Relaxed crystal structures

Y4As3 (R-3m), relaxed in r2SCAN+D4:
{"group": "R-3m", "cell": {"a": 4.074, "c": 38.876}, "sites": [["Y", "6c", 0, 0, 0.1268], ["Y", "6c", 0, 0, 0.3755], ["As", "3a", 0, 0, 0], ["As", "6c", 0, 0, 0.2466]]}

Pr3P2 (R-3m), relaxed in r2SCAN+D4:
{"group": "R-3m", "cell": {"a": 4.181, "c": 29.661}, "sites": [["Pr", "3a", 0, 0, 0], ["Pr", "6c", 0, 0, 0.2221], ["P", "6c", 0, 0, 0.3922]]}

Pr3P2 (C2/m), relaxed in r2SCAN+D4:
{"group": "C2/m", "cell": {"a": 7.182, "b": 12.468, "c": 7.222, "beta": 109.86}, "sites": [["Pr", "4i", 0.2584, 0, 0.2542], ["Pr", "8j", 0.2469, 0.3373, 0.2596], ["P", "2b", 0, 0.5, 0], ["P", "2c", 0, 0, 0.5], ["P", "4h", 0, 0.334, 0.5]]}

ZrTe5 (Cmcm), relaxed in r2SCAN+D4:
{"group": "Cmcm", "cell": {"a": 4.029, "b": 14.93, "c": 13.743}, "sites": [["Zr", "4c", 0, 0.1827, 0.25], ["Te", "4c", 0, 0.8314, 0.25], ["Te", "8f", 0, 0.2879, 0.0653], ["Te", "8f", 0, 0.4305, 0.6501]]}

TiTe5 (Cmcm), relaxed in LDA:
{"group": "Cmcm", "cell": {"a": 3.796, "b": 13.914, "c": 13.461}, "sites": [["Ti", "4c", 0, 0.1909, 0.25], ["Te", "4c", 0, 0.843, 0.25], ["Te", "8f", 0, 0.295, 0.0691], ["Te", "8f", 0, 0.4208, 0.649]]}

La2Te5 (Cmcm), relaxed in r2SCAN+D4:
{"group": "Cmcm", "cell": {"a": 4.458, "b": 45.319, "c": 4.482}, "sites": [["La", "4c", 0, 0.0983, 0.25], ["La", "4c", 0, 0.308, 0.25], ["Te", "4c", 0, 0.1736, 0.25], ["Te", "4c", 0, 0.3805, 0.25], ["Te", "4c", 0, 0.5419, 0.25], ["Te", "4c", 0, 0.7501, 0.25], ["Te", "4c", 0, 0.9581, 0.25]]}

Te (I4/mmm), relaxed in r2SCAN+D4:
{"group": "I4/mmm", "cell": {"a": 2.986, "c": 7.88}, "sites": [["Te", "2a", 0, 0, 0]]}

Nb2Te (C2/m), relaxed in r2SCAN+D4:
{"group": "C2/m", "cell": {"a": 16.722, "b": 3.543, "c": 10.853, "beta": 121.62}, "sites": [["Nb", "4i", 0.0734, 0, 0.1697], ["Nb", "4i", 0.2386, 0, 0.1], ["Nb", "4i", 0.8892, 0, 0.2181], ["Nb", "4i", 0.5878, 0, 0.9685], ["Te", "4i", 0.7392, 0, 0.3026], ["Te", "4i", 0.5443, 0, 0.3573]]}

Nb2Te (C2/m), relaxed in r2SCAN+D4:
{"group": "C2/m", "cell": {"a": 14.714, "b": 3.56, "c": 12.629, "beta": 131.44}, "sites": [["Nb", "4i", 0.1443, 0, 0.111], ["Nb", "4i", 0.8097, 0, 0.1108], ["Nb", "4i", 0.131, 0, 0.3725], ["Nb", "4i", 0.4877, 0, 0.1221], ["Te", "4i", 0.7586, 0, 0.3405], ["Te", "4i", 0.4687, 0, 0.3397]]}

Y4As3 (I-43d), relaxed in r2SCAN+D4:
{"group": "I-43d", "cell": {"a": 8.697}, "sites": [["Y", "16c", 0.0665, 0.0665, 0.0665], ["As", "12a", 0.375, 0, 0.25]]}
